Relaxed surfaces of SrZn2P2 (P-3m1)

Miller indices refer to the conventional cell with roughly a = 4.1 Å, c = 7.1 Å. A slab's termination, or an adsorbate's site, needn't be the most stable one. Unless it was free, the lattice is the bulk crystal's, which may come from another functional.

A (11-20) slab (12 P, 6 Sr and 12 Zn atoms), relaxed in r2SCAN+rVV10:
30
Lattice="6.9715 0 0 0 6.9857 0 0 0 25.4829" pbc="T T F"
Sr 0 0 7.541
P 1.972 2.298 7.564
P 4.999 4.688 7.564
Zn 4.269 2.485 7.977
Zn 2.702 4.501 7.977
Sr 0 3.493 9.568
P 5.12 1.106 9.67
Zn 2.534 1.202 9.662
Zn 4.438 5.784 9.662
P 1.851 5.88 9.67
P 1.922 2.342 11.717
Zn 4.397 2.307 11.717
P 5.049 4.643 11.717
Zn 2.575 4.678 11.717
Sr 0 0 11.757
Sr 0 3.493 13.726
Zn 2.575 1.186 13.766
P 5.049 1.151 13.766
P 1.922 5.835 13.766
Zn 4.397 5.8 13.766
Zn 4.438 2.291 15.821
P 1.851 2.387 15.813
P 5.12 4.599 15.813
Zn 2.534 4.695 15.821
Sr 0 0 15.915
Zn 2.702 1.008 17.506
Zn 4.269 5.978 17.506
P 4.999 1.195 17.919
Sr 0 3.493 17.942
P 1.972 5.79 17.919

A (11-20) slab (18 P, 9 Sr and 18 Zn atoms), relaxed in r2SCAN+rVV10 with the first 15 atoms held:
45
Lattice="6.9715 0 0 0 6.9857 0 0 0 31.5327" pbc="T T F"
Zn 2.587 1.164 13.75
P 5.076 1.164 13.75
Sr 0 3.493 13.75
P 1.895 5.821 13.75
Zn 4.384 5.821 13.75
Sr 0 0 15.766
P 1.895 2.329 15.766
Zn 4.384 2.329 15.766
Zn 2.587 4.657 15.766
P 5.076 4.657 15.766
Zn 2.587 1.164 17.783
P 5.076 1.164 17.783
Sr 0 3.493 17.783
P 1.895 5.821 17.783
Zn 4.384 5.821 17.783
Sr 0 0 7.524
P 1.972 2.296 7.547
P 4.999 4.69 7.547
Zn 4.27 2.488 7.96
Zn 2.702 4.498 7.96
Zn 2.531 1.203 9.647
Sr 0 3.493 9.558
Zn 4.44 5.783 9.647
P 5.116 1.111 9.656
P 1.855 5.875 9.656
Sr 0 0 11.718
P 1.922 2.332 11.705
Zn 4.397 2.321 11.705
Zn 2.575 4.665 11.705
P 5.05 4.653 11.705
Sr 0 0 19.814
P 1.922 2.332 19.827
Zn 4.397 2.321 19.827
Zn 2.575 4.665 19.827
P 5.05 4.653 19.827
P 5.116 1.111 21.877
Zn 2.531 1.203 21.886
Zn 4.44 5.783 21.886
P 1.855 5.875 21.877
Sr 0 3.493 21.975
Zn 4.27 2.488 23.573
Zn 2.702 4.498 23.573
Sr 0 0 24.008
P 1.972 2.296 23.986
P 4.999 4.69 23.986
